Relaxed structures from a DFT study of F in place of O at the 180° domain wall on (100) in tetragonal PbTiO3

They can include metastable forms and reference structures, such as a clean host or a free molecule. Learned potentials proposed many of the starting structures, and made any amorphous part.

The defect with the wall at one place (FO107Pb36Ti36, charge +1), relaxed in r2SCAN+rVV10:
180
Lattice="8.2658 0 0 0 7.8106 0 0.0004 0.0001 35.1343" pbc="T T T"
Pb 4.089 0.189 0.028
Pb 8.223 0.19 0.028
O 2.067 1.872 -0.001
O 6.199 1.876 -0.001
Pb 4.091 4.095 0.027
Pb 8.222 4.095 0.028
O 2.067 5.783 -0.001
O 6.199 5.779 -0.001
O 0.092 1.928 1.916
O 4.225 1.927 1.916
O 0.092 5.833 1.916
O 4.225 5.833 1.916
Ti 1.902 2.01 1.952
Ti 6.034 2.01 1.952
O 2.168 3.886 1.955
O 6.3 3.886 1.958
Ti 1.902 5.915 1.952
Ti 6.035 5.915 1.952
O 2.167 7.791 1.96
O 6.301 7.791 1.957
Pb 3.779 0.031 3.917
Pb 7.913 0.031 3.917
O 2.196 1.934 3.904
O 6.329 1.931 3.904
Pb 3.78 3.936 3.917
Pb 7.913 3.936 3.917
O 2.196 5.835 3.905
O 6.329 5.837 3.904
O 0.102 1.941 5.852
O 4.234 1.94 5.852
Ti 1.872 1.953 5.859
Ti 6.005 1.953 5.858
O 2.196 3.895 5.859
O 6.329 3.895 5.855
O 0.102 5.846 5.852
O 4.234 5.846 5.852
Ti 1.873 5.858 5.859
Ti 6.005 5.858 5.858
O 2.196 7.801 5.854
O 6.329 7.801 5.856
O 2.192 1.937 7.811
O 6.325 1.941 7.809
Pb 3.775 3.901 7.81
Pb 7.908 3.901 7.809
O 6.325 5.846 7.809
O 2.192 5.85 7.811
Pb 3.774 7.806 7.809
Pb 7.908 7.806 7.81
O 0.099 1.942 9.765
Ti 1.869 1.944 9.765
O 4.232 1.942 9.766
Ti 6.003 1.943 9.759
O 2.193 3.894 9.759
O 6.327 3.894 9.764
O 0.099 5.845 9.765
Ti 1.869 5.846 9.764
O 4.232 5.846 9.766
Ti 6.003 5.848 9.76
O 2.191 7.799 9.774
O 6.327 7.799 9.763
O 6.328 1.94 11.715
O 2.189 1.953 11.722
Pb 3.768 3.895 11.701
Pb 7.913 3.895 11.701
O 2.189 5.832 11.721
O 6.328 5.845 11.714
Pb 3.77 7.8 11.692
Pb 7.913 7.8 11.702
O 0.094 1.937 13.674
Ti 1.861 1.938 13.68
O 4.24 1.935 13.685
Ti 6.02 1.941 13.659
O 2.2 3.892 13.7
O 6.317 3.891 13.673
O 0.094 5.846 13.672
O 4.24 5.846 13.685
Ti 6.021 5.846 13.66
Ti 1.861 5.85 13.678
O 2.204 7.797 13.652
O 6.317 7.797 13.675
Pb 3.825 3.901 15.538
Pb 3.854 7.805 15.5
O 2.204 1.895 15.632
O 6.312 1.933 15.618
Pb 7.876 3.895 15.635
O 6.313 5.842 15.618
O 2.203 5.882 15.632
Pb 7.897 7.804 15.639
O 0.13 1.926 17.566
O 4.185 1.892 17.566
Ti 5.952 1.941 17.578
Ti 1.895 2.039 17.584
O 2.159 3.89 17.558
O 6.287 3.887 17.554
Ti 1.891 5.749 17.581
O 0.128 5.844 17.566
O 4.187 5.876 17.565
Ti 5.955 5.86 17.578
F 2.145 7.792 17.554
O 6.315 7.794 17.556
Pb 7.89 0.03 19.524
O 2.177 1.871 19.492
O 6.294 1.921 19.502
Pb 7.867 3.927 19.535
O 6.294 5.827 19.502
O 2.182 5.87 19.494
Pb 3.859 0.049 19.684
Pb 3.836 3.96 19.658
O 2.114 3.877 21.399
O 6.236 3.878 21.431
O 6.229 7.783 21.425
O 0.043 1.917 21.466
O 4.196 1.916 21.456
Ti 1.854 1.992 21.475
Ti 6.026 1.998 21.503
O 0.043 5.832 21.472
O 4.198 5.813 21.454
Ti 1.853 5.905 21.476
Ti 6.029 5.903 21.502
O 2.125 7.784 21.472
O 1.959 1.916 23.412
O 6.109 1.881 23.419
O 1.972 5.76 23.412
O 6.101 5.797 23.42
Pb 0.065 0.152 23.487
Pb 4.189 0.154 23.504
Pb 0.077 4.048 23.491
Pb 4.176 4.07 23.491
O 3.975 1.933 25.321
O 8.11 1.931 25.331
O 3.974 5.835 25.323
O 8.112 5.839 25.325
O 1.893 7.794 25.337
Ti 2.17 2.001 25.379
Ti 6.307 2.002 25.386
O 1.888 3.889 25.373
O 6.024 3.889 25.361
Ti 2.169 5.905 25.38
Ti 6.31 5.904 25.384
O 6.021 7.793 25.364
O 1.882 1.924 27.315
O 6.011 1.935 27.317
O 1.88 5.849 27.314
O 6.013 5.838 27.317
Pb 0.298 0.029 27.373
Pb 4.432 0.026 27.372
Pb 0.299 3.932 27.372
Pb 4.431 3.933 27.37
O 3.983 1.938 29.269
O 8.115 1.939 29.267
Ti 2.21 1.959 29.294
Ti 6.342 1.96 29.296
O 1.888 3.896 29.255
O 6.02 3.896 29.262
O 3.982 5.845 29.268
O 8.116 5.845 29.268
Ti 2.209 5.865 29.295
Ti 6.343 5.864 29.296
O 1.886 7.801 29.267
O 6.02 7.801 29.261
O 1.899 1.933 31.222
O 6.033 1.928 31.222
O 1.9 5.831 31.221
O 6.032 5.835 31.222
Pb 0.312 0.035 31.265
Pb 4.444 0.035 31.265
Pb 0.312 3.94 31.265
Pb 4.444 3.94 31.265
O 4.014 1.923 33.203
O 8.148 1.923 33.203
Ti 2.202 2.007 33.202
Ti 6.335 2.007 33.203
O 1.946 3.883 33.162
O 6.08 3.883 33.159
O 4.015 5.827 33.203
O 8.148 5.828 33.203
Ti 2.202 5.912 33.202
Ti 6.335 5.912 33.203
O 1.947 7.788 33.156
O 6.079 7.788 33.16
